Relaxed crystal structures

BeB2O4 (Pc), relaxed in r2SCAN:
{"group": "Pn", "cell": {"a": 5.321, "b": 4.383, "c": 4.217, "beta": 90.23}, "sites": [["Be", "2a", 0.25, 0.333, 0], ["B", "2a", 0.7494, 0.3243, 0.0026], ["B", "2a", -0.0004, 0.8196, 0.0005], ["O", "2a", 0.2833, 0.3583, 0.385], ["O", "2a", 0.7174, 0.3256, 0.3502], ["O", "2a", 0.0173, 0.784, 0.3491], ["O", "2a", 0.4809, 0.8558, 0.4235]]}

BeB2O4 (Pmn21), relaxed in r2SCAN:
{"group": "Pmn2_1", "cell": {"a": 5.005, "b": 4.636, "c": 4.208}, "sites": [["B", "4b", 0.2496, 0.3463, 0], ["Be", "2a", 0, 0.8355, -0.0027], ["O", "4b", 0.2644, 0.3685, 0.3488], ["O", "2a", 0, 0.7931, 0.3821], ["O", "2a", 0, 0.1767, 0.9208]]}
